Relaxed surfaces of Li17MnN6 (Pmmm)

Miller indices refer to the conventional cell with roughly a = 10.9 Å, b = 6.3 Å, c = 3.8 Å. A slab's termination, or an adsorbate's site, needn't be the most stable one. Unless it was free, the lattice is the bulk crystal's, which may come from another functional.

A (211) slab (136 Li, 8 Mn and 48 N atoms, net moment 2 μB), relaxed in r2SCAN with the first 80 atoms held:
192
Lattice="13.3269 0 0 4.3996 14.0717 0 0 0 25.0726" pbc="T T F"
N 7.427 0.498 10.425
Li 1.846 4.021 10.414
Li 4.464 5.174 10.427
N 9.627 7.534 10.425
Li 4.046 11.057 10.414
Li 6.663 12.21 10.427
Li 12.666 2.796 10.451
Li 14.866 9.832 10.451
Li 11.486 0.271 10.882
Li 0.799 1.418 10.91
N 5.94 3.783 10.893
Li 11.127 6.15 10.913
Li 13.686 7.306 10.882
Li 2.999 8.453 10.91
N 8.139 10.819 10.893
Li 13.327 13.186 10.913
Li 7.388 2.363 11.322
Li 9.588 9.399 11.322
N 2.264 0.029 11.368
Mn 10.027 3.547 11.368
Li 12.666 4.731 11.413
N 4.464 7.065 11.368
Mn 12.227 10.583 11.368
Li 14.866 11.767 11.413
Li 8.927 0.944 11.823
N 14.115 3.311 11.843
Li 5.928 5.676 11.825
Li 11.127 7.979 11.823
N 16.314 10.346 11.843
Li 8.128 12.712 11.825
Li 8.568 6.823 11.853
Li 10.768 13.859 11.853
Li 2.264 1.92 12.308
Li 4.881 3.072 12.321
Li 7.388 4.298 12.285
N 12.627 6.596 12.311
Li 4.464 8.956 12.308
Li 7.081 10.108 12.321
Li 9.588 11.333 12.285
N 14.827 13.632 12.311
Li 3.728 0.502 12.751
N 8.927 2.849 12.771
Li 14.126 5.196 12.79
Li 3.364 6.367 12.771
Li 5.928 7.538 12.751
N 11.127 9.885 12.771
Li 16.326 12.232 12.79
Li 5.564 13.403 12.771
Li 12.974 2.626 13.22
Li 2.264 3.778 13.233
N 7.427 6.138 13.23
Li 15.173 9.661 13.22
Li 4.464 10.814 13.233
N 9.627 13.174 13.23
Li 10.466 1.401 13.257
Li 12.666 8.436 13.257
Li 11.926 0.022 13.716
N 3.74 2.388 13.698
Li 8.927 4.754 13.718
Li 11.486 5.911 13.688
Li 14.126 7.058 13.716
N 5.94 9.423 13.698
Li 11.127 11.79 13.718
Li 13.686 12.947 13.688
Li 5.189 0.967 14.128
Li 7.388 8.003 14.128
Mn 7.827 2.151 14.173
Li 10.466 3.335 14.219
N 2.264 5.669 14.173
Mn 10.027 9.187 14.173
Li 12.666 10.371 14.219
N 4.464 12.705 14.173
N 11.915 1.915 14.648
Li 3.728 4.281 14.631
Li 8.927 6.584 14.628
N 14.115 8.951 14.648
Li 5.928 11.316 14.631
Li 11.127 13.62 14.628
Li 6.368 5.428 14.659
Li 8.568 12.463 14.659
Li 13.096 9.617 6.433
Li 9.579 11.761 6.448
Li 7.07 5.183 6.572
Li 9.604 0.231 6.808
Li 9.241 3.449 6.847
Li 11.701 7.065 6.902
Li 5.692 7.666 7.12
Li 7.833 9.42 7.277
Li 6.123 2.316 7.637
Li 4.052 5.27 7.583
N 15.072 12.765 7.578
Li 9.016 13.971 7.554
N 12.873 5.658 7.675
N 11.997 8.82 7.667
Li 6.457 12.242 7.668
N 9.732 1.86 7.823
Li 3.21 2.723 8.016
N 8.159 4.917 8.004
Li 14.638 4.896 8.038
Li 11.201 10.587 7.96
Li 16.924 12.142 8.025
Li 13.272 2.055 8.122
Li 15.609 8.956 8.136
Li 5.215 9.959 8.119
N 10.189 12.354 8.071
Li 11.299 0.387 8.255
Mn 11.834 4.506 8.325
Li 13.525 7.366 8.257
Li 7.753 6.847 8.426
Mn 14.166 11.577 8.362
N 6.638 8.559 8.457
N 4.648 1.522 8.597
Li 9.093 3.435 8.889
Li 8.552 1.015 9.018
N 3.038 4.561 8.954
Li 10.729 8.195 9.003
N 5.271 11.677 8.992
Li 5.975 -0.001 9.112
Li 13.118 9.306 9.147
Li 10.987 2.225 9.187
Li 9.535 5.709 9.34
Li 6.926 4.512 9.426
Li 9.161 11.539 9.446
Li 11.769 12.528 9.355
N 12.626 1.06 9.557
Li 4.471 3.29 9.57
Li 2.693 6.531 9.615
N 14.813 8.114 9.568
Li 6.702 10.288 9.595
Li 4.956 13.607 9.673
Li 3.348 0.723 9.895
Li 5.478 7.741 9.868
Li 8.136 8.684 9.89
N 11.084 4.231 9.994
N 13.343 11.282 10.009
Li 5.906 1.854 10.089
N 10.277 5.132 15.131
Li 4.832 8.753 15.143
N 12.486 12.14 15.118
Li 13.375 0.721 15.179
Li 2.672 1.708 15.158
Li 15.555 7.742 15.173
Li 5.29 2.881 15.27
Li 7.42 9.885 15.317
N 6.698 1.377 15.489
Li 3.681 6.19 15.485
N 8.911 8.402 15.527
Li 5.905 13.222 15.495
Li 14.509 5.108 15.642
Li 11.939 3.701 15.739
Li 14.079 10.783 15.749
Li 16.714 12.144 15.655
Li 10.724 1.257 16.019
Li 12.888 8.329 15.995
N 7.324 11.804 16.028
Li 14.09 12.915 16.022
N 5.123 4.811 16.051
Li 11.871 5.841 16.055
Li 11.488 11.026 16.308
Li 9.321 4.014 16.369
Li 13.766 2.641 16.522
Li 15.874 9.681 16.467
N 1.595 0.887 16.59
Li 9.838 6.437 16.646
N 3.749 7.931 16.574
Mn 8.004 1.72 16.717
Mn 10.286 8.791 16.657
Li 12.064 13.397 16.661
N 13.224 4.615 16.929
Li 5.22 6.571 16.89
N 15.394 11.657 16.93
Li 7.505 13.562 16.906
Li 6.609 3.996 16.967
Li 8.772 10.968 16.959
N 9.233 0.505 17.145
N 11.418 7.554 17.151
Li 3.968 4.283 17.418
Li 6.197 11.364 17.464
N 8.205 3.166 17.738
N 10.397 10.182 17.713
Li 0.404 0.071 17.815
Li 2.516 7.174 17.8
Li 2.49 1.807 17.947
Li 4.594 8.943 17.887
Li 12.579 6.149 18.022
Li 14.684 13.151 18.045
Li 16.559 11.416 18.331
Li 14.336 4.364 18.374
Li 9.54 1.881 18.541
Li 11.634 8.891 18.603
Li 10.402 11.58 18.917
Li 8.213 4.099 19.3

A (010) slab (68 Li, 4 Mn and 24 N atoms), relaxed in r2SCAN with the first 36 atoms held:
96
Lattice="7.6572 0 0 0 10.9074 0 0 0 25.8493" pbc="T T F"
N 0 0 11.329
Mn 1.914 0 11.329
N 3.829 0 11.329
Mn 5.743 0 11.329
Li 1.914 3.6 11.329
Li 5.743 3.6 11.329
N 0 3.65 11.329
N 3.829 3.65 11.329
N 0 7.257 11.329
Li 1.914 7.307 11.329
N 3.829 7.257 11.329
Li 5.743 7.307 11.329
Li 0 1.88 12.41
Li 3.829 1.88 12.41
Li 0 5.454 12.367
Li 3.829 5.454 12.367
Li 0 9.027 12.41
Li 3.829 9.027 12.41
Li 0 3.664 13.44
Li 3.829 3.664 13.44
Li 0 7.243 13.44
Li 3.829 7.243 13.44
Li 0 0 13.457
Li 3.829 0 13.457
N 0 1.833 14.479
Li 1.914 1.783 14.479
N 3.829 1.833 14.479
Li 5.743 1.783 14.479
N 0 5.454 14.479
Li 1.914 5.454 14.479
N 3.829 5.454 14.479
Li 5.743 5.454 14.479
N 0 9.074 14.479
Li 1.914 9.125 14.479
N 3.829 9.074 14.479
Li 5.743 9.125 14.479
Li 0 0 7.111
Li 3.829 0 7.111
Li 0 3.621 7.141
Li 3.829 3.621 7.141
Li 0 7.286 7.141
Li 3.829 7.286 7.141
Li 1.914 5.454 8.099
Li 5.743 5.454 8.099
N 0 1.821 8.184
Li 1.914 1.801 8.152
N 3.829 1.821 8.184
Li 5.743 1.801 8.152
N 0 5.454 8.189
N 3.829 5.454 8.189
N 0 9.087 8.184
Li 1.914 9.106 8.152
N 3.829 9.087 8.184
Li 5.743 9.106 8.152
Li 0 0 9.184
Li 3.829 0 9.184
Li 0 3.67 9.228
Li 3.829 3.67 9.228
Li 0 7.237 9.228
Li 3.829 7.237 9.228
Li 0 1.876 10.254
Li 3.829 1.876 10.254
Li 0 5.454 10.296
Li 3.829 5.454 10.296
Li 0 9.031 10.254
Li 3.829 9.031 10.254
Li 0 0 15.516
Li 3.829 0 15.516
Li 0 3.651 15.511
Li 3.829 3.651 15.511
Li 0 7.256 15.511
Li 3.829 7.256 15.511
Li 0 5.454 16.546
Li 3.829 5.454 16.546
Li 0 1.867 16.575
Li 3.829 1.867 16.575
Li 0 9.04 16.575
Li 3.829 9.04 16.575
Li 1.914 3.635 17.646
Li 5.743 3.635 17.646
N 0 3.675 17.588
N 3.829 3.675 17.588
N 0 7.232 17.588
N 3.829 7.232 17.588
Li 1.914 7.273 17.646
Li 5.743 7.273 17.646
N 0 0 17.688
N 3.829 0 17.688
Mn 1.914 0 17.792
Mn 5.743 0 17.792
Li 0 5.454 18.625
Li 3.829 5.454 18.625
Li 0 2.042 18.751
Li 3.829 2.042 18.751
Li 0 8.865 18.751
Li 3.829 8.865 18.751

A (201) slab (136 Li, 8 Mn and 48 N atoms), relaxed in r2SCAN with the first 80 atoms held:
192
Lattice="12.599 0 0 0 13.3269 0 0 0 26.3126" pbc="T T F"
Li 3.15 4.759 10.816
Li 9.449 4.759 10.816
Li 0 11.48 10.775
Li 6.3 11.48 10.775
N 3.15 0.7 11.327
N 9.449 0.7 11.327
N 0 7.387 11.31
Li 2.11 7.399 11.302
Li 4.189 7.399 11.302
N 6.3 7.387 11.31
Li 8.41 7.399 11.302
Li 10.489 7.399 11.302
Li 1.081 0.661 11.354
Li 5.219 0.661 11.354
Li 7.38 0.661 11.354
Li 11.518 0.661 11.354
Mn 0 3.3 11.84
Mn 6.3 3.3 11.84
Li 3.15 9.963 11.84
Li 9.449 9.963 11.84
Li 1.081 5.938 12.327
Li 5.219 5.938 12.327
Li 7.38 5.938 12.327
Li 11.518 5.938 12.327
N 3.15 5.9 12.354
N 9.449 5.9 12.354
N 0 12.539 12.371
Li 2.11 12.528 12.379
Li 4.189 12.528 12.379
N 6.3 12.539 12.371
Li 8.41 12.528 12.379
Li 10.489 12.528 12.379
Li 3.15 1.841 12.865
Li 9.449 1.841 12.865
Li 0 8.446 12.905
Li 6.3 8.446 12.905
N 0 4.4 13.407
Li 2.128 4.4 13.407
Li 4.171 4.4 13.407
N 6.3 4.4 13.407
Li 8.428 4.4 13.407
Li 10.471 4.4 13.407
Li 1.038 11.063 13.407
N 3.15 11.063 13.407
Li 5.262 11.063 13.407
Li 7.337 11.063 13.407
N 9.449 11.063 13.407
Li 11.561 11.063 13.407
Li 0 0.353 13.909
Li 6.3 0.353 13.909
Li 3.15 6.959 13.949
Li 9.449 6.959 13.949
N 0 9.587 14.443
Li 2.11 9.599 14.435
Li 4.189 9.599 14.435
N 6.3 9.587 14.443
Li 8.41 9.599 14.435
Li 10.489 9.599 14.435
Li 1.081 2.861 14.487
N 3.15 2.899 14.46
Li 5.219 2.861 14.487
Li 7.38 2.861 14.487
N 9.449 2.899 14.46
Li 11.518 2.861 14.487
Mn 0 5.5 14.974
Mn 6.3 5.5 14.974
Li 3.15 12.163 14.974
Li 9.449 12.163 14.974
N 0 1.412 15.504
Li 2.11 1.4 15.513
Li 4.189 1.4 15.513
N 6.3 1.412 15.504
Li 8.41 1.4 15.513
Li 10.489 1.4 15.513
Li 1.081 8.138 15.46
N 3.15 8.1 15.488
Li 5.219 8.138 15.46
Li 7.38 8.138 15.46
N 9.449 8.1 15.488
Li 11.518 8.138 15.46
Li 3.155 10.602 6.637
Li 4.732 6.298 6.847
Li 10.998 6.3 6.845
Li 7.495 6.196 6.918
Li 1.197 6.261 6.922
Li 10.729 12.67 6.941
Li 0.153 3.743 7.05
Li 6.469 3.697 7.076
Li 4.435 13.123 7.073
Li 1.741 13.256 7.096
Li 8.202 13.307 7.32
Li 3.452 4.106 7.389
Li 9.726 4.125 7.406
N 2.955 6.243 7.505
N 9.234 6.195 7.511
N 12.505 13.135 7.629
N 6.249 13.125 7.672
Li 0.151 9.095 7.845
Li 6.605 9.082 7.822
N 3.062 11.934 7.898
N 6.058 5.318 7.978
N 12.377 5.358 7.978
Li 7.365 11.592 8.127
N 9.4 11.861 8.187
Li 0.979 11.582 8.261
Li 5.116 11.533 8.466
Li 9.226 7.72 8.649
Li 2.972 7.768 8.648
Mn 6.155 1.204 8.722
Mn 12.434 1.223 8.678
Li 1.793 5.049 8.654
Li 8.101 5.023 8.674
Li 10.406 10.133 8.697
Li 4.2 5.562 8.798
Li 10.492 5.556 8.799
Li 11.4 11.948 8.766
Li 5.367 3.76 9.21
Li 11.674 3.771 9.219
N 6.428 10.241 9.242
N 12.452 10.263 9.237
Li 2.865 10.412 9.22
N 3.313 3.798 9.291
N 9.63 3.77 9.311
Li 8.477 10.429 9.443
Li 0.025 6.53 9.575
Li 6.325 6.503 9.578
Li 3.08 13.127 9.556
Li 1.82 2.627 9.706
Li 9.321 13.059 9.682
Li 8.153 2.594 9.765
Li 5.014 9.133 10.025
Li 3.992 2.227 10.293
Li 10.309 2.201 10.278
N 3.082 8.802 10.314
N 9.411 8.813 10.277
Li 1.079 9.045 10.263
Li 11.452 8.977 10.304
N 6.195 2.196 10.362
N 12.494 2.206 10.35
Li 7.255 8.879 10.364
Li 3.001 4.035 16.043
Li 9.305 4.125 15.959
Li 6.266 10.689 16.008
Li 12.573 10.684 16.01
N 0.059 6.655 16.439
N 6.377 6.675 16.429
N 3.23 0.027 16.484
N 9.537 0.007 16.499
Li 2.213 6.699 16.491
Li 11.637 13.234 16.501
Li 5.346 13.253 16.505
Li 10.663 6.542 16.74
Li 8.497 6.844 16.657
Li 7.577 13.045 16.738
Li 4.41 6.581 16.839
Li 1.28 13.031 16.751
Li 6.175 2.616 16.997
Li 9.536 9.266 17.009
Li 12.518 2.522 17.057
Li 3.186 9.196 17.135
Mn 0.691 5.215 17.52
Mn 7.037 5.268 17.481
Li 3.962 11.815 17.473
Li 10.287 11.775 17.506
N 12.471 11.736 17.616
N 6.203 11.764 17.6
N 2.613 5.097 17.748
N 8.89 5.119 17.707
Li 3.301 0.927 18.109
Li 9.627 0.792 18.181
Li 1.556 10.983 18.205
Li 7.876 10.978 18.161
Li 8.269 3.266 18.254
Li 4.472 4.425 18.392
Li 10.67 4.53 18.423
N 12.574 3.873 18.516
N 6.432 3.935 18.577
Li 11.545 10.266 18.563
Li 5.245 10.36 18.58
N 9.592 10.243 18.678
N 3.309 10.396 18.717
Li 1.873 3.513 18.802
Li 6.165 12.944 19.034
Li 12.431 12.903 19.067
Li 2.445 6.156 19.334
Li 9.02 8.685 19.495
Li 7.883 5.076 19.66
Li 5.979 2.599 19.8
Li 12.015 2.622 19.791
Li 2.891 9.01 19.829
Li 3.371 11.774 19.991
Li 9.657 11.472 20.079

A (210) slab (102 Li, 6 Mn and 36 N atoms, net moment 0.8 μB), relaxed in r2SCAN with the first 64 atoms held:
144
Lattice="7.6572 0 0 0 16.6645 0 0 0 27.255" pbc="T T F"
Li 0 11.488 11.129
Li 3.829 11.488 11.129
N 0 5.951 11.196
Li 1.914 5.951 11.196
N 3.829 5.951 11.196
Li 5.743 5.951 11.196
Li 0 0.414 11.263
Li 3.829 0.414 11.263
N 0 2.389 11.894
Li 1.914 2.356 11.856
N 3.829 2.389 11.894
Li 5.743 2.356 11.856
Li 0 7.908 11.869
Li 3.829 7.908 11.869
Li 0 13.511 11.865
Li 3.829 13.511 11.865
Li 0 9.854 12.544
Li 3.829 9.854 12.544
Li 1.914 15.45 12.544
Li 5.743 15.45 12.544
Li 0 4.354 12.578
Li 3.829 4.354 12.578
N 0 15.483 12.582
N 3.829 15.483 12.582
Li 0 6.336 13.229
Li 3.829 6.336 13.229
Li 0 0.803 13.286
Li 3.829 0.803 13.286
N 0 11.902 13.258
Mn 1.914 11.902 13.258
N 3.829 11.902 13.258
Mn 5.743 11.902 13.258
Li 0 2.785 13.937
Li 3.829 2.785 13.937
N 0 8.321 13.934
N 3.829 8.321 13.934
Li 1.914 8.354 13.971
Li 5.743 8.354 13.971
Li 0 13.949 13.972
Li 3.829 13.949 13.972
N 0 4.75 14.621
N 3.829 4.75 14.621
Li 0 15.896 14.647
Li 3.829 15.896 14.647
Li 1.914 4.783 14.659
Li 5.743 4.783 14.659
Li 0 10.293 14.651
Li 3.829 10.293 14.651
N 0 1.188 15.319
Li 1.914 1.188 15.319
N 3.829 1.188 15.319
Li 5.743 1.188 15.319
Li 0 6.726 15.252
Li 3.829 6.726 15.252
Li 0 12.316 15.386
Li 3.829 12.316 15.386
Li 0 3.145 15.992
Li 3.829 3.145 15.992
Li 0 8.748 15.988
Li 3.829 8.748 15.988
N 0 14.291 16.017
Li 1.914 14.258 15.979
N 3.829 14.291 16.017
Li 5.743 14.258 15.979
Li 3.83 8.021 6.286
Li 7.655 8.021 6.286
Li 0 4.951 7.202
Li 3.828 4.951 7.202
Li 0.002 1.724 7.699
Li 3.826 1.724 7.699
N 0 6.878 7.687
Li 1.914 6.881 7.713
N 3.829 6.878 7.687
Li 5.743 6.879 7.713
Li 0.002 14.477 8.415
Li 3.827 14.477 8.415
N 0 3.515 8.537
Li 1.914 3.507 8.514
N 3.829 3.515 8.537
Li 5.743 3.508 8.512
Mn 1.914 16.621 9.01
Mn 5.743 16.619 9.007
Li 3.83 11.167 9.103
Li 7.656 11.167 9.103
N 0 16.638 9.098
N 3.829 16.638 9.098
Li 0 5.72 9.266
Li 3.829 5.72 9.266
Li 0 8.124 9.286
Li 3.829 8.124 9.286
Li 1.914 13.114 9.826
Li 5.743 13.116 9.819
Li 3.831 2.019 9.864
Li 7.655 2.019 9.864
N 3.83 13.09 9.868
N 7.656 13.09 9.868
Li 0 4.007 10.515
Li 3.828 4.007 10.515
Li 1.914 9.602 10.524
Li 5.743 9.6 10.521
N 3.83 9.66 10.539
N 7.656 9.66 10.539
Li 3.831 15.067 10.512
Li 7.655 15.067 10.512
Li 1.914 10.638 16.65
N 3.83 10.611 16.63
N 7.656 10.611 16.63
Li 0.003 5.105 16.675
Li 3.826 5.105 16.675
Li 5.743 10.639 16.659
Li 3.833 16.264 16.704
Li 7.653 16.264 16.704
Li 0 1.586 17.331
Li 3.829 1.586 17.331
N 0 7.117 17.419
N 3.829 7.117 17.419
Mn 1.914 7.133 17.519
Mn 5.743 7.136 17.517
Li 0.002 12.173 17.883
Li 3.827 12.173 17.883
N 0 3.547 18.018
N 3.829 3.547 18.018
Li 0.014 14.561 17.951
Li 3.815 14.561 17.951
Li 1.914 3.576 18.071
Li 5.743 3.577 18.073
Li 0.002 9.241 18.108
Li 3.827 9.241 18.108
N 0 0.091 18.672
Li 1.914 0.078 18.715
N 3.828 0.091 18.672
Li 5.743 0.075 18.717
Li 0.011 5.356 18.848
Li 3.818 5.356 18.848
Li -0.001 1.996 19.374
Li 3.829 1.996 19.374
N 0 13.384 19.51
Li 1.914 13.378 19.516
N 3.828 13.384 19.51
Li 5.743 13.412 19.472
Li 0.002 15.322 20.014
Li 3.826 15.322 20.014
Li 3.88 12.172 20.852
Li 7.606 12.172 20.852

A (001) slab (68 Li, 4 Mn and 24 N atoms, net moment 1.3 μB), relaxed in r2SCAN with the first 42 atoms held:
96
Lattice="6.2995 0 0 0 10.9074 0 0 0 29.5945" pbc="T T F"
N 0 0 12.883
Li 2.128 0 12.883
Li 4.171 0 12.883
N 3.15 1.833 12.883
Li 1.081 1.88 12.883
Li 5.219 1.88 12.883
N 0 3.65 12.883
Li 2.11 3.664 12.883
Li 4.189 3.664 12.883
Li 1.038 5.454 12.883
N 3.15 5.454 12.883
Li 5.262 5.454 12.883
Li 2.11 7.243 12.883
Li 4.189 7.243 12.883
N 0 7.257 12.883
Li 1.081 9.027 12.883
Li 5.219 9.027 12.883
N 3.15 9.074 12.883
Mn 0 0 14.797
Li 3.15 1.783 14.797
Li 0 3.6 14.797
Li 3.15 5.454 14.797
Li 0 7.307 14.797
Li 3.15 9.125 14.797
N 0 0 16.712
Li 2.128 0 16.712
Li 4.171 0 16.712
N 3.15 1.833 16.712
Li 1.081 1.88 16.712
Li 5.219 1.88 16.712
N 0 3.65 16.712
Li 2.11 3.664 16.712
Li 4.189 3.664 16.712
Li 1.038 5.454 16.712
N 3.15 5.454 16.712
Li 5.262 5.454 16.712
Li 2.11 7.243 16.712
Li 4.189 7.243 16.712
N 0 7.257 16.712
Li 1.081 9.027 16.712
Li 5.219 9.027 16.712
N 3.15 9.074 16.712
Li 3.07 5.62 7.139
Li 3.235 8.819 7.108
Li 6.134 7.101 7.155
Li 4.696 2.774 7.959
Li 4.523 0.276 8.81
Li 0.848 1.808 8.827
Li 2.299 0.004 8.915
Li 0.912 5.281 8.918
Li 1.115 9.046 8.931
N 3.189 9 8.94
Li 2.43 3.547 8.999
N 3.03 5.477 8.979
Li 2.044 7.179 9.035
Li 4.23 7.157 9.027
N 6.294 7.251 8.986
Li 5.232 9.048 9.038
N 3.281 1.762 9.084
N 6.235 3.528 9.127
Li 4.948 4.995 9.078
N 0.162 10.747 9.164
Li 4.845 2.48 10.017
Mn 0.052 0.06 10.939
Li 2.882 1.649 10.948
Li 3.098 5.421 10.925
Li 0.001 7.24 10.919
Li 3.159 9.13 10.89
Li 0.264 3.723 10.978
Li 0.135 3.677 18.62
Li 3.032 9.218 18.596
Mn 0.023 10.854 18.649
Li 3.101 1.825 18.652
Li 3.008 5.443 18.662
Li 0.118 7.284 18.675
Li 4.137 7.375 19.843
Li 5.091 5.152 20.269
Li 4.162 0.089 20.374
Li 1.127 2.057 20.442
N 3.087 9.172 20.449
Li 4.867 2.585 20.515
N 0.176 3.746 20.524
Li 0.958 8.949 20.519
N 6.281 10.841 20.518
N 3.085 1.773 20.591
Li 1.029 5.609 20.635
N 3.211 5.733 20.55
N 6.094 7.287 20.573
Li 2.086 10.85 20.708
Li 2.583 3.859 20.75
Li 5.04 9.015 20.916
Li 2.286 7.393 21.04
Li 4.683 6.583 21.818
Mn 6.075 0.601 22.275
Li 0.118 3.534 22.366
Li 3.151 1.628 22.454

A (101) slab (102 Li, 6 Mn and 36 N atoms), relaxed in r2SCAN with the first 56 atoms held:
144
Lattice="6.2995 0 0 0 23.1197 0 0 0 25.1176" pbc="T T F"
N 0 1.268 10.753
Li 2.128 1.268 10.753
Li 4.171 1.268 10.753
Li 3.15 7.048 10.753
N 0 12.828 10.753
Li 2.128 12.828 10.753
Li 4.171 12.828 10.753
Li 3.15 18.608 10.753
Li 0 5.299 11.367
Li 1.081 11.054 11.375
N 3.15 11.098 11.36
Li 5.219 11.054 11.375
Li 0 16.859 11.367
Li 1.081 22.614 11.375
Li 5.219 22.614 11.375
N 3.15 22.658 11.36
Li 3.15 3.584 11.968
N 0 9.384 11.962
Li 2.11 9.37 11.966
Li 4.189 9.37 11.966
Li 3.15 15.144 11.968
N 0 20.943 11.962
Li 2.11 20.93 11.966
Li 4.189 20.93 11.966
Mn 0 1.902 12.559
Li 1.038 7.682 12.559
N 3.15 7.682 12.559
Li 5.262 7.682 12.559
Mn 0 13.462 12.559
Li 1.038 19.242 12.559
N 3.15 19.242 12.559
Li 5.262 19.242 12.559
Li 3.15 0.22 13.149
Li 3.15 11.78 13.149
N 0 5.98 13.156
Li 2.11 5.994 13.151
Li 4.189 5.994 13.151
N 0 17.54 13.156
Li 2.11 17.554 13.151
Li 4.189 17.554 13.151
Li 1.081 4.31 13.742
Li 5.219 4.31 13.742
Li 1.081 15.87 13.742
Li 5.219 15.87 13.742
N 3.15 4.266 13.758
Li 0 10.065 13.751
N 3.15 15.825 13.758
Li 0 21.625 13.751
N 0 2.536 14.365
Li 2.128 2.536 14.365
Li 4.171 2.536 14.365
Li 3.15 8.316 14.365
N 0 14.096 14.365
Li 2.128 14.096 14.365
Li 4.171 14.096 14.365
Li 3.15 19.876 14.365
Li 1.313 20.382 6.814
Li 4.509 11.062 6.92
Li 4.047 22.977 7.106
Li 1.395 23.065 7.057
Li 1.561 6.94 7.413
Li 0.935 9.448 7.388
Li 1.952 11.357 7.383
N 0.028 11.257 7.72
N 2.686 21.736 7.661
Li 4.163 7.942 7.757
N 3.19 9.926 7.771
Li 4.981 21.092 7.819
Li 0.18 3.915 7.901
Li 0.162 15.344 7.888
N 5.834 23.015 7.905
Li 4.782 18.767 8.2
N 0.136 19.827 8.295
N 0.066 8.001 8.381
Li 5.222 9.685 8.398
Li 3.341 13.952 8.437
Li 2.815 2.205 8.47
Li 2.423 19.792 8.574
Li 0.857 21.615 8.609
Li 0.961 18.014 8.744
N 2.98 6.641 8.848
Mn 6.139 1.209 8.933
Li 5.019 6.192 8.919
Li 2.248 8.483 8.859
Mn 6.219 12.5 8.9
N 3.137 18.025 8.995
Li 2.644 4.778 9.319
Li 0.983 6.409 9.304
Li 4.588 16.806 9.302
Li 3.155 10.687 9.513
N 0.121 16.157 9.541
Li 2.298 16.341 9.508
Li 3.223 22.224 9.462
N 0.053 4.716 9.552
Li 4.843 3.602 9.955
N 3.066 2.887 10.166
Li 6.259 8.596 10.208
N 3.141 14.449 10.194
Li 1.138 14.65 10.201
Li 5.126 14.777 10.19
Li 6.163 20.058 10.186
Li 1.087 3.252 10.267
Li 5.247 0.673 14.911
Li 5.249 12.235 14.914
N 3.239 0.951 15
Li 0.067 6.408 15.042
N 3.241 12.507 14.997
Li 0.067 17.973 15.037
Li 1.356 0.419 15.137
Li 1.357 11.98 15.134
Li 3.043 4.746 15.653
Li 3.897 10.624 15.723
N 6.225 10.671 15.653
Li 3.044 16.309 15.651
Li 3.894 22.185 15.726
N 6.223 22.234 15.656
Li 4.242 18.499 16.05
Li 4.24 6.938 16.053
Li 1.581 9.717 16.119
Li 1.578 21.276 16.119
Mn 0.002 2.929 16.217
N 3.268 8.774 16.181
Li 5.384 8.914 16.246
Mn 0.002 14.494 16.216
N 3.266 20.336 16.186
Li 5.381 20.476 16.245
Li 1.895 7.286 16.412
Li 1.896 18.845 16.408
Li 3.229 1.736 16.72
Li 3.231 13.297 16.718
N 6.101 6.92 16.895
N 6.104 18.481 16.893
Li 6.116 0.076 17.235
N 3.016 5.882 17.152
Li 6.118 11.635 17.232
N 3.018 17.442 17.15
Li 1.224 5.432 17.5
Li 1.225 16.997 17.502
Li 4.819 5.472 17.625
Li 4.822 17.036 17.624
Li 3.607 7.717 17.825
Li 3.605 19.276 17.825
Li 0.471 19.342 18.345
Li 0.47 7.769 18.353
